Relaxed structures: InAs/In0.6875Al0.3125As0.9375Sb0.0625 on InAs(001)

Each layer is strained to the substrate's lattice, and an alloy is one quasirandom cell.

Bulk In0.6875Al0.3125As0.9375Sb0.0625, strained in its (001) plane (5 Al, 15 As, 11 In and 1 Sb atoms), relaxed in r2SCAN+rVV10:
32
Lattice="8.6069 0 0 0 8.6069 0 0 0 11.7219" pbc="T T T"
In 4.315 4.324 0.647
In 0.075 8.587 0.577
Al 4.227 8.591 0.556
In 8.592 4.325 0.652
As 2.254 0.003 2.053
Sb 6.365 8.597 2.09
As 2.14 4.302 2.166
As 6.466 4.308 2.196
In 2.149 2.12 3.662
In 6.469 6.402 3.748
In 2.147 6.488 3.651
In 6.468 2.199 3.758
As 4.284 2.165 5.213
As 4.293 6.441 5.18
As 0.014 6.551 5.249
As 0.025 2.055 5.28
In 4.309 4.32 6.708
In 8.6 4.319 6.704
In 4.323 8.589 6.682
Al 8.593 8.589 6.676
As 2.052 8.504 8.063
As 6.555 8.606 8.149
As 2.16 4.406 8.184
As 6.443 4.303 8.265
In 2.151 2.129 9.496
Al 6.452 2.119 9.521
Al 2.144 6.479 9.497
Al 6.454 6.487 9.516
As 0.007 6.439 10.782
As 4.284 6.55 10.837
As 4.386 2.062 10.923
As 8.513 2.17 10.869

A superlattice of the two layers (6 Al, 46 As, 42 In and 2 Sb atoms), relaxed in r2SCAN:
96
Lattice="8.6069 0 0 0 8.6069 0 0 0 35.8479" pbc="T T T"
In 0.011 0.002 0.785
In 4.3 0.003 0.798
In 0.033 4.3 0.785
In 4.277 4.3 0.826
As 2.152 0.002 2.316
As 6.462 0.001 2.298
As 2.144 4.3 2.347
As 6.469 4.302 2.288
In 2.15 2.144 3.838
In 6.46 2.154 3.814
In 2.15 6.461 3.834
In 6.46 6.452 3.812
As 8.602 2.15 5.341
As 4.311 2.151 5.336
As 4.311 6.456 5.335
As 8.603 6.457 5.339
In 4.306 4.303 6.849
In 8.605 4.304 6.848
In 4.307 0 6.851
In 8.604 0 6.851
As 2.15 0 8.363
As 6.457 0 8.365
As 2.151 4.303 8.361
As 6.456 4.303 8.363
In 2.147 2.153 9.876
In 6.457 2.152 9.873
In 2.147 6.454 9.876
In 6.457 6.455 9.873
As 4.305 2.15 11.379
As 8.602 2.156 11.396
As 4.305 6.456 11.378
As 8.602 6.451 11.395
In 4.301 -0.001 12.889
In 8.602 -0.001 12.903
In 4.312 4.304 12.883
In 8.593 4.304 12.92
As 2.155 0 14.403
As 6.444 0.001 14.412
As 2.169 4.304 14.389
As 6.43 4.303 14.441
In 6.422 2.138 15.945
In 2.172 2.162 15.901
In 2.172 6.446 15.902
In 6.422 6.47 15.943
As 0.016 2.177 17.382
As 0.014 6.43 17.388
As 4.272 2.083 17.493
As 4.274 6.526 17.498
In 0.092 0.003 18.842
Al 4.191 0.003 18.839
In 0.003 4.301 18.932
In 4.292 4.302 18.973
Sb 6.362 0.013 20.328
As 2.245 0.004 20.35
As 2.126 4.298 20.479
As 6.475 4.289 20.463
In 2.144 6.49 21.933
In 2.145 2.116 21.951
In 6.473 2.192 22.031
In 6.475 6.411 21.98
As 4.307 6.443 23.429
As 4.289 2.164 23.479
As 0.003 6.555 23.504
As 0.022 2.053 23.551
In 4.329 8.586 24.933
Al 8.59 8.587 24.928
In 4.315 4.325 24.956
In 8.596 4.323 24.953
As 2.052 8.502 26.299
As 2.16 4.408 26.421
As 6.559 8.606 26.39
As 6.445 4.304 26.51
In 2.149 2.126 27.725
Al 2.143 6.481 27.725
Al 6.459 6.49 27.744
Al 6.458 2.116 27.751
As 0.009 6.444 29.007
As 4.288 6.558 29.044
As 4.391 2.055 29.136
As 8.514 2.165 29.101
In 4.322 4.329 30.546
In 0.071 8.584 30.531
Al 4.231 8.588 30.486
In 8.589 4.33 30.587
As 2.266 8.606 31.98
Sb 6.356 8.584 32.041
As 2.164 4.306 32.056
As 6.446 4.321 32.108
In 2.182 2.138 33.55
In 2.182 6.47 33.556
In 6.446 2.217 33.661
In 6.445 6.385 33.7
As 0.038 2.153 35.1
As 4.281 2.166 35.146
As 0.047 6.453 35.115
As 4.273 6.44 35.162
